Relaxed point defects in HfTi2N4 (Cmcm)

Each is one defect in a periodic cell, named by the atoms that it adds and removes. Nearby atoms may have rearranged, and its site needn't be the most stable one. Unless it was free, the lattice is the bulk crystal's, which may come from another functional.

One interstitial He atom (HeHf4N16Ti8), relaxed in r2SCAN with the lattice free:
29
Lattice="5.9358 0.0012 -0.0001 4.4508 -4.9007 0.0506 -14.8393 0.0998 -10.1992" pbc="T T T"
Ti -10.468 -1.368 -9.518
Ti -7.485 -1.416 -9.482
N -8.94 -2.656 -8.941
N -5.965 -2.642 -8.93
N -10.392 -0.35 -7.723
N -7.481 -0.357 -7.721
Hf -7.454 -3.746 -7.556
Hf -4.483 -3.682 -7.57
N -5.954 -2.526 -6.283
N -3.013 -2.535 -6.298
Ti -7.457 -1.111 -5.973
Ti -4.475 -1.089 -5.973
N -1.52 -4.666 -5.458
N 1.452 -4.771 -5.226
Ti -3.006 -3.453 -4.475
Ti -0.016 -3.424 -4.453
He -0.021 -0.682 -3.885
N -1.528 -2.288 -3.833
N 1.469 -2.282 -3.827
N 2.935 -4.604 -2.495
N 5.911 -4.598 -2.483
Hf 2.942 -1.21 -2.461
Hf -0.031 -1.282 -2.188
N 1.468 -2.434 -1.123
N 4.397 -2.425 -1.126
Ti 2.935 -3.793 -0.764
Ti 5.92 -3.876 -0.712
N 2.938 -0.187 -0.082
N 5.909 -0.213 -0.122

One interstitial Al atom (AlHf10N40Ti20), relaxed in r2SCAN with the lattice free:
71
Lattice="7.4426 -4.8952 0 14.8852 0 0 0 0 10.0353" pbc="T T T"
N 7.424 -4.882 0.035
N 13.393 -4.882 0.035
N 10.408 -4.873 0.128
Ti 4.418 -1.282 0.73
Ti 10.408 -1.261 0.727
Ti 16.399 -1.282 0.73
Ti 7.394 -1.248 0.718
Ti 13.423 -1.248 0.718
N 5.93 -2.649 1.188
N 8.909 -2.642 1.205
N 11.908 -2.642 1.205
N 14.887 -2.649 1.188
N 17.851 -2.644 1.192
Hf 10.408 -3.827 2.503
Hf 7.414 -3.736 2.503
Hf 13.403 -3.736 2.503
Hf 16.36 -3.728 2.503
Hf 19.342 -3.728 2.503
N 1.442 -0.421 2.503
N 4.49 -0.421 2.503
N 7.446 -0.397 2.503
N 10.408 -0.404 2.503
N 13.371 -0.397 2.503
N 5.93 -2.649 3.819
N 8.909 -2.642 3.802
N 11.908 -2.642 3.802
N 14.887 -2.649 3.819
N 17.851 -2.644 3.815
Ti 4.418 -1.282 4.277
Ti 10.408 -1.261 4.28
Ti 16.399 -1.282 4.277
Ti 7.394 -1.248 4.289
Ti 13.423 -1.248 4.289
N 10.408 -4.873 4.879
N 7.424 -4.882 4.972
N 13.393 -4.882 4.972
N 8.925 -0.013 5.026
N 11.891 -0.013 5.026
Ti 8.759 -3.585 5.503
Ti 12.058 -3.585 5.503
Ti 17.851 -3.669 5.676
Ti 5.878 -3.585 5.709
Ti 14.939 -3.585 5.709
N 4.462 -2.26 6.194
N 10.408 -2.252 6.193
N 16.355 -2.26 6.194
N 7.42 -2.241 6.182
N 13.396 -2.241 6.182
N 8.974 -4.538 7.521
N 11.843 -4.538 7.521
N 14.842 -4.486 7.521
N 17.851 -4.462 7.521
N 20.86 -4.486 7.521
Al 10.408 -3.492 7.521
Hf 2.966 -1.369 7.521
Hf 5.918 -1.152 7.521
Hf 14.899 -1.152 7.521
Hf 8.875 -1.06 7.521
Hf 11.941 -1.06 7.521
N 4.462 -2.26 8.848
N 10.408 -2.252 8.849
N 16.355 -2.26 8.848
N 7.42 -2.241 8.86
N 13.396 -2.241 8.86
Ti 5.878 -3.585 9.333
Ti 14.939 -3.585 9.333
Ti 17.851 -3.669 9.366
Ti 8.759 -3.585 9.539
Ti 12.058 -3.585 9.539
N 8.925 -0.013 10.016
N 11.891 -0.013 10.016

One interstitial S atom (Hf10N40STi20), relaxed in r2SCAN with the lattice free:
71
Lattice="-7.4728 -4.9189 -0.088 14.9514 -0.0088 0.0985 0.0662 0.0792 10.0086" pbc="T T T"
S 7.988 -1.533 0.368
Ti 4.25 -1.412 0.398
Ti 1.42 -1.354 0.596
Ti -1.439 -1.297 0.6
Ti 10.672 -1.331 0.754
N 5.829 -2.908 1.093
N 2.969 -2.736 1.12
N 8.908 -2.672 1.095
N -3.01 -2.681 1.172
N 0.021 -2.689 1.163
Ti 6.266 -1.281 2.052
N 1.612 -0.375 2.449
Hf 4.506 -3.811 2.538
Hf 1.562 -3.645 2.543
N 10.473 -0.373 2.531
N 4.686 -0.319 2.484
Hf 7.555 -3.912 2.583
Hf -4.37 -3.758 2.576
Hf -1.412 -3.442 2.576
N 13.505 -0.458 2.563
N 7.525 -0.153 2.746
N 6.108 -2.49 3.681
N -2.927 -2.568 3.822
N 3.078 -2.584 3.819
N 0.103 -2.536 3.846
N 9.06 -2.604 3.852
Ti 1.539 -1.226 4.289
Ti -1.437 -1.131 4.337
Ti 4.523 -1.213 4.42
Ti 10.562 -1.231 4.35
Ti 7.651 -1.204 4.506
N -4.391 -4.816 4.833
N 4.576 -4.793 4.904
N 7.547 -4.781 4.869
N 1.585 -4.859 5.033
N -1.424 -4.855 5.076
Ti 3.054 -3.59 5.642
Ti 0.077 -3.557 5.696
Ti 6.059 -3.566 5.748
Ti 9.103 -3.555 5.667
Ti -2.85 -3.549 5.66
N -1.426 -2.176 6.181
N 1.562 -2.168 6.171
N 4.582 -2.184 6.16
N 7.543 -2.196 6.244
N 10.537 -2.19 6.226
N -5.932 -4.502 7.354
N -2.973 -4.467 7.412
N 3.081 -4.47 7.45
N 6.076 -4.48 7.439
N 0.077 -4.44 7.478
Hf 0.066 -1.169 7.517
Hf 3.038 -1.133 7.456
Hf 9.069 -1.074 7.485
Hf 6.034 -1.005 7.533
Hf 12.027 -1.123 7.595
N -1.433 -2.266 8.794
N 1.555 -2.276 8.802
N 4.485 -2.27 8.751
N 10.55 -2.237 8.843
N 7.625 -2.134 8.922
Ti 9.081 -3.727 9.174
Ti -2.985 -3.614 9.187
Ti 2.981 -3.619 9.199
Ti -0.121 -3.672 9.278
Ti 6.011 -3.699 9.291
N 8.967 -0.178 9.948
N 0.067 -0.003 9.885
N 3.016 -0.013 9.863
N 5.927 -0.007 9.909
N 12.03 -0.043 9.946
